Relaxed structures: P63/m Si3N4(11-20) on Fddd Ag2SO4(111)

2 cells of Si3N4(11-20) on 2 of Ag2SO4(111), with [0001] along [1-10]; the film is strained by +3.2% and +0.6% in the plane and −1.5% along its normal. The learned potential PET-MAD placed the film on the substrate, for up to three pairs of terminations. DFT then relaxed up to 6 Å on each side of the interface, with the rest of the substrate held and the rest of the film rigid, and the same atoms of each slab alone.

The interface (32 Ag, 80 N, 64 O, 16 S and 60 Si atoms), relaxed in r2SCAN+rVV10:
252
Lattice="5.841 0 0 2.8542 13.5786 0 0 0 51.2" pbc="T T F"
O 5.578 0.967 6.525
O 7.005 7.757 6.525
Ag 1.627 2.108 6.575
Ag 3.054 8.898 6.575
O 3.857 2.684 6.783
O 5.284 9.473 6.783
S 4.5 1.468 7.388
Ag 4.526 4.85 7.423
S 5.927 8.258 7.388
Ag 5.953 11.639 7.423
O 3.435 0.432 7.532
O 1.039 4.238 7.455
O 4.862 7.221 7.532
O 2.466 11.027 7.455
O 5.037 1.824 8.741
O 2.634 5.598 8.692
O 6.464 8.613 8.741
O 4.061 12.387 8.692
S 1.538 4.608 8.795
S 2.965 11.397 8.795
Ag 1.681 1.051 9.202
Ag 3.108 7.841 9.202
O 2.076 3.402 9.509
O 3.503 10.192 9.509
O 6.255 5.173 9.594
O 7.682 11.962 9.594
Ag 4.43 3.867 10.195
Ag 5.856 10.656 10.195
Ag 4.33 0.468 10.63
Ag 5.757 7.258 10.63
O 1.024 1.08 11.481
O 2.451 7.869 11.481
O 3.959 5.957 11.644
O 5.386 12.746 11.644
Ag 1.468 3.375 11.924
Ag 2.895 10.164 11.924
O 3.944 2.416 12.013
O 5.371 9.205 12.013
O 1.616 5.732 12.21
S 2.788 6.642 12.244
O 3.043 12.521 12.21
S 4.215 13.431 12.244
S 4.281 2.783 13.41
O 5.453 3.694 13.444
S 5.708 9.573 13.41
O 6.88 10.483 13.444
O 1.698 0.22 13.642
O 3.125 7.01 13.642
Ag 5.601 6.051 13.731
Ag 7.029 12.84 13.731
O 3.11 3.468 14.011
O 4.537 10.258 14.011
O 4.618 1.556 14.174
O 6.045 8.345 14.174
Ag 1.254 2.192 14.897
Ag 2.681 8.981 14.897
Ag 2.961 5.378 15.422
Ag 4.388 12.167 15.422
O 5.438 6.014 16.145
O 6.865 12.803 16.145
O 1.105 4.101 16.308
O 2.532 10.891 16.308
Ag 4.455 1.519 16.588
Ag 5.882 8.309 16.588
O 1.09 0.56 16.677
O 2.517 7.349 16.677
O 4.603 3.876 16.874
S 5.775 4.786 16.908
O 6.03 10.665 16.874
S 7.202 11.576 16.908
S 1.427 0.928 18.074
O 2.599 1.838 18.108
S 2.854 7.717 18.074
O 4.026 8.627 18.108
O 6.112 5.154 18.306
O 7.539 11.943 18.306
Ag 2.747 4.195 18.395
Ag 4.174 10.984 18.395
O 6.096 1.613 18.675
O 7.524 8.402 18.675
O 3.19 6.482 18.842
O 4.626 13.281 18.854
Ag 5.696 7.034 19.476
Ag 4.248 0.467 19.623
Ag 7.457 10.404 20.127
Ag 5.81 3.715 20.226
O 5.515 9.103 20.369
O 3.923 2.6 20.758
O 3.884 10.877 20.838
O 2.295 4.4 20.918
O 1.613 2.115 21.307
Ag 3.548 6.263 21.268
Ag 4.19 13.349 21.261
S 4.562 9.65 21.369
O 6.851 12.462 21.401
S 2.731 3.063 21.528
O 3.508 8.613 21.622
O 5.316 10.006 22.571
O 5.154 0.537 22.726
O 5.576 6.514 22.822
S 7.15 12.89 22.79
O 3.023 3.25 22.943
Ag 7.589 9.337 22.873
O 5.737 4.072 23.016
O 5.822 13.231 23.446
O 7.829 11.841 23.554
S 5.668 5.34 23.651
Ag 4.312 11.46 24.177
Ag 5.583 1.787 24.444
O 4.456 5.351 24.64
O 6.913 5.472 24.582
Ag 2.711 1.48 24.672
N 7.109 9.309 25.051
N 4.174 9.419 25.105
Si 2.725 8.902 25.716
Si 5.642 8.95 25.714
N 2.751 7.12 26.026
Si 4.221 6.222 26.07
Si 7.094 6.26 26.061
N 5.639 7.21 26.23
N 2.736 2.871 26.281
N 5.662 2.864 26.27
Si 1.279 3.289 26.981
Si 4.199 3.279 26.983
N 1.272 5.075 27.302
N 4.187 5.057 27.319
N 5.654 9.499 27.444
N 2.703 9.44 27.465
Si 2.701 10.871 28.295
Si 5.624 10.88 28.334
N 4.156 11.794 28.445
N 7.088 11.798 28.447
Si 5.637 8.274 28.604
N 1.283 2.601 28.674
N 4.207 2.591 28.673
Si 2.714 8.318 28.734
Si 1.264 5.631 28.898
Si 4.18 5.631 28.904
N 4.172 7.426 28.936
N 7.101 7.424 28.937
Si 2.745 2.153 29.455
Si 5.667 2.155 29.46
N 2.757 0.361 29.671
N 5.679 0.366 29.676
N 2.721 5.211 29.739
N 5.644 5.209 29.735
Si 4.15 13.021 29.726
Si 7.076 13.024 29.726
N 2.705 9.776 29.97
N 5.624 9.79 29.955
Si 4.17 10.2 30.906
Si 7.079 10.2 30.905
N 2.739 2.784 31.101
N 5.659 2.785 31.104
N 4.153 11.911 31.098
N 7.078 11.911 31.098
Si 2.727 4.521 31.3
Si 5.647 4.521 31.3
N 1.266 5.042 32.097
N 4.186 5.042 32.097
N 4.167 9.343 32.422
N 7.088 9.343 32.422
N 1.283 0.761 32.507
N 4.203 0.761 32.507
Si 2.742 1.733 32.469
Si 5.662 1.733 32.469
Si 4.149 12.589 32.677
Si 7.069 12.589 32.677
Si 2.708 8.864 33.241
Si 5.629 8.864 33.241
Si 4.182 6.14 33.45
Si 7.103 6.14 33.45
N 2.721 7.113 33.412
N 5.641 7.113 33.412
N 2.69 12.106 33.494
N 5.611 12.106 33.494
N 2.734 2.837 33.817
N 5.655 2.837 33.817
Si 1.274 3.354 34.617
Si 4.194 3.354 34.617
N 1.266 5.091 34.834
N 4.186 5.091 34.834
N 2.703 9.573 34.826
N 5.624 9.573 34.826
Si 2.694 11.31 35.042
Si 5.614 11.31 35.042
N 4.153 11.832 35.84
N 7.074 11.832 35.84
N 1.28 2.553 36.164
N 4.2 2.553 36.164
N 4.17 7.551 36.25
N 7.091 7.551 36.25
Si 2.708 8.523 36.211
Si 5.629 8.523 36.211
Si 1.262 5.8 36.419
Si 4.182 5.8 36.419
Si 2.741 2.075 36.983
Si 5.662 2.075 36.983
N 2.754 0.323 37.155
N 5.675 0.323 37.155
N 2.723 5.317 37.236
N 5.644 5.317 37.236
Si 4.149 12.93 37.192
Si 7.07 12.93 37.192
N 2.701 9.626 37.56
N 5.622 9.626 37.56
Si 4.161 10.143 38.359
Si 7.081 10.143 38.359
N 2.737 2.784 38.569
N 5.657 2.784 38.569
N 4.153 11.88 38.576
N 7.074 11.88 38.576
Si 2.726 4.479 38.746
Si 5.646 4.479 38.746
N 1.265 4.906 39.7
N 4.186 4.906 39.7
Si 2.738 1.667 39.938
Si 5.659 1.667 39.938
N 4.167 9.418 39.907
N 7.088 9.418 39.907
N 1.28 0.746 40.011
N 4.2 0.746 40.011
Si 4.143 12.526 40.211
Si 7.064 12.526 40.211
Si 2.708 9.005 40.712
Si 5.629 9.005 40.712
N 2.717 7.215 40.763
N 5.637 7.215 40.763
Si 4.178 6.3 40.928
Si 7.098 6.3 40.928
N 2.684 12.079 40.996
N 5.604 12.079 40.996
N 2.73 2.891 41.24
N 5.651 2.891 41.24
Si 1.269 3.795 41.4
Si 4.19 3.795 41.4
N 1.254 5.228 42.236
N 4.174 5.228 42.236
N 2.696 9.552 42.309
N 5.617 9.552 42.309
Si 2.689 11.404 42.697
Si 5.61 11.404 42.697
Si 2.705 8.299 43.381
Si 5.626 8.299 43.381
N 4.15 11.673 43.384
N 7.07 11.673 43.384
N 4.166 7.55 43.772
N 7.086 7.55 43.772
Si 1.246 5.616 44.07
Si 4.167 5.616 44.07
N 2.706 5.247 44.655
N 5.627 5.247 44.655

The strained slab of P63/m Si3N4(11-20) alone (80 N and 60 Si atoms), relaxed in r2SCAN+rVV10:
140
Lattice="5.841 0 0 2.8542 13.5786 0 0 0 33.6" pbc="T T F"
N 4.174 9.448 6.961
N 7.095 9.448 6.961
Si 2.714 9.054 7.53
Si 5.635 9.054 7.53
N 2.717 7.154 7.836
N 5.638 7.154 7.836
N 2.736 2.98 8.228
N 5.657 2.98 8.228
Si 4.177 6.399 8.238
Si 7.098 6.399 8.238
Si 1.276 3.257 8.891
Si 4.197 3.257 8.891
N 1.266 5.147 9.303
N 4.186 5.147 9.303
N 2.709 9.472 9.378
N 5.629 9.471 9.378
Si 2.696 10.906 10.199
Si 5.617 10.906 10.199
N 4.156 11.81 10.386
N 7.076 11.81 10.386
N 1.281 2.619 10.639
N 4.202 2.619 10.639
Si 2.708 8.391 10.677
Si 5.629 8.391 10.677
Si 1.257 5.673 10.896
Si 4.178 5.673 10.896
N 4.169 7.478 10.851
N 7.09 7.478 10.851
Si 2.742 2.174 11.405
Si 5.663 2.174 11.405
N 2.753 0.371 11.631
N 5.674 0.371 11.631
N 2.718 5.27 11.725
N 5.638 5.27 11.725
Si 4.148 13.038 11.677
Si 7.069 13.038 11.677
N 2.7 9.792 11.925
N 5.621 9.792 11.925
Si 4.16 10.219 12.87
Si 7.081 10.219 12.87
N 2.735 2.799 13.065
N 5.655 2.799 13.065
N 4.151 11.923 13.055
N 7.071 11.923 13.055
Si 2.723 4.532 13.264
Si 5.643 4.532 13.264
N 1.262 5.054 14.061
N 4.182 5.054 14.061
Si 2.738 1.745 14.433
Si 5.658 1.745 14.433
N 4.163 9.354 14.385
N 7.084 9.354 14.385
N 1.279 0.773 14.471
N 4.199 0.773 14.471
Si 4.145 12.6 14.64
Si 7.065 12.6 14.64
Si 2.704 8.875 15.204
Si 5.625 8.875 15.204
Si 4.178 6.152 15.413
Si 7.099 6.152 15.413
N 2.717 7.124 15.376
N 5.637 7.124 15.376
N 2.686 12.118 15.457
N 5.606 12.118 15.457
N 2.73 2.848 15.781
N 5.651 2.848 15.781
Si 1.269 3.365 16.58
Si 4.19 3.365 16.58
N 1.262 5.102 16.798
N 4.182 5.102 16.798
N 2.699 9.584 16.79
N 5.62 9.584 16.79
Si 2.69 11.322 17.006
Si 5.61 11.322 17.006
N 4.149 11.843 17.803
N 7.069 11.843 17.803
N 1.276 2.565 18.127
N 4.196 2.565 18.127
N 4.166 7.562 18.213
N 7.087 7.562 18.213
Si 2.704 8.534 18.175
Si 5.625 8.534 18.175
Si 1.257 5.811 18.383
Si 4.178 5.811 18.383
Si 2.737 2.086 18.947
Si 5.658 2.086 18.947
N 2.75 0.335 19.118
N 5.67 0.335 19.118
N 2.719 5.328 19.2
N 5.64 5.328 19.2
Si 4.145 12.941 19.155
Si 7.065 12.941 19.155
N 2.697 9.637 19.523
N 5.617 9.637 19.523
Si 4.157 10.155 20.322
Si 7.077 10.155 20.322
N 2.732 2.795 20.532
N 5.653 2.795 20.532
N 4.149 11.892 20.54
N 7.069 11.892 20.54
Si 2.722 4.49 20.71
Si 5.642 4.49 20.71
N 1.261 4.918 21.663
N 4.181 4.918 21.663
Si 2.734 1.678 21.902
Si 5.655 1.678 21.902
N 4.163 9.429 21.871
N 7.084 9.429 21.871
N 1.276 0.757 21.975
N 4.196 0.757 21.975
Si 4.139 12.537 22.175
Si 7.059 12.537 22.175
N 2.713 7.226 22.726
N 5.633 7.226 22.726
Si 2.704 9.017 22.676
Si 5.625 9.017 22.676
Si 4.174 6.312 22.891
Si 7.094 6.312 22.891
N 2.679 12.09 22.96
N 5.6 12.09 22.96
N 2.726 2.902 23.204
N 5.647 2.902 23.204
Si 1.265 3.807 23.364
Si 4.186 3.807 23.364
N 1.249 5.24 24.2
N 4.17 5.24 24.2
N 2.692 9.563 24.272
N 5.612 9.563 24.272
Si 2.685 11.415 24.661
Si 5.606 11.415 24.661
Si 2.701 8.311 25.345
Si 5.622 8.311 25.345
N 4.146 11.685 25.348
N 7.066 11.685 25.348
N 4.162 7.561 25.735
N 7.082 7.561 25.735
Si 1.242 5.627 26.034
Si 4.163 5.627 26.034
N 2.702 5.258 26.619
N 5.623 5.258 26.619

The interface (32 Ag, 80 N, 64 O, 16 S and 60 Si atoms), relaxed in r2SCAN+rVV10:
252
Lattice="5.841 0 0 2.8542 13.5786 0 0 0 51.2" pbc="T T F"
O 5.578 0.967 6.866
Ag 1.627 2.108 6.915
O 7.005 7.757 6.866
Ag 3.054 8.898 6.915
O 3.857 2.684 7.124
O 5.284 9.473 7.124
S 4.5 1.468 7.729
S 5.927 8.258 7.729
O 1.039 4.238 7.796
Ag 4.526 4.85 7.763
O 2.466 11.027 7.796
Ag 5.953 11.639 7.763
O 3.435 0.432 7.872
O 4.862 7.221 7.872
O 2.634 5.598 9.033
O 4.061 12.387 9.033
O 5.037 1.824 9.082
S 1.538 4.608 9.135
O 6.464 8.613 9.082
S 2.965 11.397 9.135
Ag 1.681 1.051 9.543
Ag 3.108 7.841 9.543
O 2.076 3.402 9.85
O 3.503 10.192 9.85
O 6.255 5.173 9.934
O 7.682 11.962 9.934
Ag 4.43 3.867 10.536
Ag 5.856 10.656 10.536
Ag 4.33 0.468 10.97
Ag 5.757 7.258 10.97
O 1.024 1.08 11.822
O 2.451 7.869 11.822
O 3.959 5.957 11.984
O 5.386 12.746 11.984
Ag 1.468 3.375 12.264
Ag 2.895 10.164 12.264
O 3.944 2.416 12.353
O 5.371 9.205 12.353
O 1.616 5.732 12.551
S 2.788 6.642 12.585
O 3.043 12.521 12.551
S 4.215 13.431 12.585
S 4.281 2.783 13.751
O 5.453 3.694 13.785
S 5.708 9.573 13.751
O 6.88 10.483 13.785
O 1.698 0.22 13.982
O 3.125 7.01 13.982
Ag 5.601 6.051 14.071
Ag 7.029 12.84 14.071
O 3.11 3.468 14.351
O 4.537 10.258 14.351
O 4.618 1.556 14.514
O 6.045 8.345 14.514
Ag 1.254 2.192 15.237
Ag 2.681 8.981 15.237
Ag 2.961 5.378 15.762
Ag 4.388 12.167 15.762
O 5.438 6.014 16.486
O 6.865 12.803 16.486
O 1.105 4.101 16.648
O 2.532 10.891 16.648
Ag 4.455 1.519 16.928
Ag 5.882 8.309 16.928
O 1.09 0.56 17.017
O 2.517 7.349 17.017
O 4.603 3.876 17.215
S 5.775 4.786 17.249
O 6.03 10.665 17.215
S 7.202 11.576 17.249
S 1.427 0.928 18.415
O 2.599 1.838 18.449
S 2.854 7.717 18.415
O 4.026 8.627 18.449
O 6.112 5.154 18.646
O 7.539 11.943 18.646
Ag 2.747 4.195 18.735
Ag 4.174 10.984 18.735
O 6.096 1.613 19.015
O 7.524 8.402 19.015
O 3.182 6.493 19.195
O 4.616 13.278 19.195
Ag 5.568 7.08 19.768
Ag 4.226 0.402 19.902
Ag 6.899 10.463 20.234
Ag 6.257 3.308 20.698
O 3.451 10.677 21.116
O 3.212 3.936 21.279
O 4.477 1.905 21.647
Ag 7.311 7.973 21.597
O 6.122 5.443 21.708
Ag 3.71 6.167 21.663
O 5.485 9.512 21.734
O 6.68 12.376 21.665
Ag 4.179 13.324 21.706
O 2.038 1.93 21.85
S 3.296 2.684 22.104
S 4.119 9.853 22.121
O 3.396 8.636 22.504
S 6.497 5.565 23.148
S 7.068 12.489 23.085
O 2.088 5.791 23.31
O 8.37 13.098 23.299
O 4.184 10.747 23.389
O 3.457 2.974 23.542
O 5.809 7.001 23.473
O 7.234 10.943 23.486
O 6.007 13.075 23.876
O 5.918 4.579 24.002
N 5.723 9.306 25.037
Si 4.254 10.22 25.008
Si 7.171 10.261 25.018
Si 5.726 7.58 25.062
N 2.783 9.325 25.284
Ag 2.685 3.834 25.461
Ag 4.289 1.302 25.64
Ag 1.346 1.369 25.782
N 4.292 7.029 25.774
N 7.138 7.034 25.817
Si 2.797 7.78 26.031
N 4.262 11.559 26.022
N 7.165 11.546 26.092
Si 2.795 12.069 26.88
Si 5.709 12.094 26.879
N 2.845 0.19 27.077
N 5.755 0.172 27.066
N 1.402 4.504 27.096
N 4.269 4.507 27.078
Si 4.347 6.136 27.314
Si 7.117 6.141 27.339
N 2.813 7.058 27.836
N 5.726 6.795 28.135
N 2.805 11.154 28.371
N 5.712 11.172 28.372
Si 1.376 3.523 28.485
Si 4.292 3.538 28.467
N 2.836 2.571 28.594
N 5.754 2.572 28.582
Si 2.842 0.831 28.666
Si 5.758 0.83 28.658
Si 4.264 10.708 29.21
Si 7.175 10.71 29.201
N 4.277 8.944 29.344
N 7.179 8.944 29.339
Si 2.809 8.009 29.41
Si 5.728 7.955 29.436
N 1.378 0.315 29.467
N 4.303 0.314 29.469
N 1.367 4.699 29.8
N 4.284 4.691 29.807
Si 2.828 5.168 30.606
Si 5.744 5.181 30.606
N 2.816 6.925 30.761
N 5.737 6.923 30.818
N 4.253 11.386 30.799
N 7.174 11.385 30.794
Si 4.241 13.129 31.019
Si 7.162 13.129 31.019
N 2.846 0.072 31.816
N 5.767 0.072 31.816
N 2.827 4.372 32.14
N 5.748 4.372 32.14
N 2.797 9.369 32.226
N 5.718 9.369 32.226
Si 4.256 10.341 32.188
Si 7.176 10.341 32.188
Si 2.809 7.618 32.395
Si 5.729 7.618 32.395
Si 1.368 3.893 32.959
Si 4.289 3.893 32.959
N 1.381 2.142 33.131
N 4.301 2.142 33.131
Si 2.842 1.17 33.168
Si 5.763 1.17 33.168
N 4.27 7.136 33.212
N 7.191 7.136 33.212
N 4.248 11.444 33.536
N 7.169 11.444 33.536
Si 2.788 11.962 34.335
Si 5.708 11.962 34.335
N 1.363 4.602 34.545
N 4.284 4.602 34.545
N 2.846 0.12 34.553
N 5.767 0.12 34.553
Si 1.354 6.34 34.761
Si 4.274 6.34 34.761
N 2.813 6.861 35.558
N 5.734 6.861 35.558
Si 1.369 3.552 35.93
Si 4.289 3.552 35.93
N 2.794 11.161 35.882
N 5.714 11.161 35.882
N 2.83 2.58 35.968
N 5.751 2.58 35.968
Si 2.842 0.829 36.138
Si 5.763 0.829 36.138
Si 4.256 10.682 36.702
Si 7.176 10.682 36.702
Si 2.809 7.959 36.91
Si 5.729 7.959 36.91
N 4.268 8.931 36.873
N 7.189 8.931 36.873
N 1.383 0.346 36.955
N 4.304 0.346 36.955
N 1.361 4.655 37.278
N 4.282 4.655 37.278
Si 2.821 5.172 38.077
Si 5.741 5.172 38.077
N 2.813 6.909 38.295
N 5.734 6.909 38.295
N 4.251 11.391 38.287
N 7.171 11.391 38.287
Si 4.24 13.139 38.506
Si 7.16 13.139 38.506
N 2.845 0.062 39.273
N 5.766 0.062 39.273
N 2.828 4.347 39.595
N 5.748 4.347 39.595
N 2.797 9.385 39.679
N 5.718 9.385 39.679
Si 4.256 10.351 39.669
Si 7.177 10.351 39.669
Si 2.803 7.653 39.863
Si 5.723 7.653 39.863
Si 1.369 3.857 40.45
Si 4.289 3.857 40.45
N 1.381 2.115 40.577
N 4.301 2.115 40.577
Si 2.842 1.154 40.679
Si 5.763 1.154 40.679
N 4.263 7.241 40.718
N 7.184 7.241 40.718
N 4.254 11.368 41.078
N 7.174 11.368 41.078
Si 2.793 12.024 41.798
Si 5.713 12.024 41.798
N 2.85 0.102 42.024
N 5.77 0.102 42.024
N 1.352 4.603 41.975
N 4.272 4.603 41.975
Si 1.345 6.228 42.144
Si 4.265 6.228 42.144
N 2.805 6.812 43.02
N 5.725 6.812 43.02
N 2.799 11.193 43.412
N 5.72 11.193 43.412
Si 2.805 8.209 43.866
Si 5.726 8.209 43.866
N 4.265 8.953 44.276
N 7.186 8.953 44.276
Si 4.259 10.844 44.297
Si 7.18 10.844 44.297

The strained slab of P63/m Si3N4(11-20) alone (80 N and 60 Si atoms), relaxed in r2SCAN+rVV10:
140
Lattice="5.841 0 0 2.8542 13.5786 0 0 0 33.6" pbc="T T F"
Si 4.293 10.136 7.196
N 2.84 9.165 7.786
N 5.746 9.164 7.786
N 4.296 6.751 7.916
N 7.217 6.751 7.924
Si 7.213 9.94 7.959
Si 2.841 7.521 8.212
Si 5.752 7.52 8.212
N 4.29 11.543 8.189
N 7.211 11.557 8.195
Si 2.859 12.094 9.031
Si 5.721 12.094 9.03
N 2.895 0.156 9.258
N 5.795 0.156 9.258
N 1.401 4.259 9.277
N 4.322 4.259 9.276
Si 1.378 5.86 9.498
Si 4.299 5.859 9.498
N 2.84 6.849 10.04
N 5.757 6.849 10.04
N 2.828 11.055 10.487
N 5.756 11.055 10.486
Si 1.403 3.372 10.708
Si 4.323 3.373 10.708
Si 2.875 0.734 10.85
Si 5.791 0.734 10.85
N 2.864 2.462 10.93
N 5.784 2.462 10.93
Si 4.292 10.623 11.33
Si 7.213 10.635 11.342
N 7.218 8.843 11.443
N 4.298 8.84 11.452
N 1.413 0.184 11.63
N 4.334 0.186 11.637
Si 2.839 7.891 11.56
Si 5.758 7.892 11.56
N 1.397 4.663 11.951
N 4.317 4.664 11.951
Si 2.857 5.09 12.77
Si 5.777 5.09 12.771
N 2.846 6.841 12.927
N 5.769 6.841 12.927
N 4.285 11.27 12.939
N 7.206 11.272 12.946
Si 4.273 13.022 13.169
Si 7.194 13.022 13.169
N 5.732 13.544 13.967
N 8.653 13.544 13.967
N 2.859 4.265 14.291
N 5.779 4.265 14.291
Si 4.288 10.234 14.338
Si 7.208 10.234 14.338
N 2.829 9.263 14.377
N 5.749 9.263 14.377
Si 2.841 7.512 14.546
Si 5.761 7.512 14.546
Si 1.4 3.786 15.11
Si 4.321 3.786 15.11
Si 2.874 1.063 15.319
Si 5.795 1.063 15.319
N 1.413 2.035 15.281
N 4.333 2.035 15.281
N 4.302 7.029 15.363
N 7.223 7.029 15.363
N 4.28 11.338 15.687
N 7.201 11.338 15.687
Si 2.82 11.855 16.486
Si 5.74 11.855 16.486
N 2.878 0.013 16.703
N 5.799 0.013 16.703
N 1.395 4.495 16.695
N 4.316 4.495 16.695
Si 1.386 6.233 16.912
Si 4.306 6.233 16.912
N 2.845 6.754 17.709
N 5.765 6.754 17.709
N 2.826 11.055 18.033
N 5.746 11.055 18.033
N 2.862 2.473 18.119
N 5.783 2.473 18.119
Si 1.4 3.445 18.08
Si 4.321 3.445 18.08
Si 2.874 0.722 18.288
Si 5.794 0.722 18.288
Si 4.287 10.576 18.852
Si 7.208 10.576 18.852
N 4.3 8.825 19.024
N 7.221 8.825 19.024
N 1.415 0.24 19.105
N 4.335 0.24 19.105
Si 2.841 7.852 19.061
Si 5.761 7.852 19.061
N 1.393 4.548 19.429
N 4.313 4.548 19.429
Si 2.853 5.066 20.228
Si 5.773 5.066 20.228
N 2.845 6.803 20.446
N 5.765 6.803 20.446
N 4.283 11.285 20.438
N 7.203 11.285 20.438
Si 4.272 13.033 20.656
Si 7.192 13.033 20.656
N 5.731 13.534 21.424
N 8.652 13.534 21.424
N 2.86 4.24 21.746
N 5.78 4.24 21.746
N 2.829 9.278 21.829
N 5.75 9.278 21.829
Si 4.288 10.244 21.82
Si 7.209 10.244 21.82
Si 2.835 7.547 22.014
Si 5.755 7.547 22.014
Si 1.401 3.751 22.6
Si 4.321 3.751 22.6
N 1.413 2.008 22.728
N 4.333 2.008 22.728
Si 2.874 1.048 22.829
Si 5.795 1.048 22.829
N 4.295 7.134 22.869
N 7.216 7.134 22.869
N 4.286 11.262 23.229
N 7.206 11.262 23.229
Si 2.825 11.918 23.948
Si 5.745 11.918 23.948
N 1.384 4.496 24.126
N 4.304 4.496 24.126
N 5.736 13.574 24.174
N 8.656 13.574 24.174
Si 1.376 6.121 24.295
Si 4.297 6.121 24.295
N 2.836 6.705 25.171
N 5.757 6.705 25.171
N 2.831 11.086 25.562
N 5.752 11.086 25.562
Si 2.837 8.103 26.017
Si 5.758 8.103 26.017
N 4.297 8.846 26.427
N 7.217 8.846 26.427
Si 4.291 10.738 26.448
Si 7.212 10.738 26.448
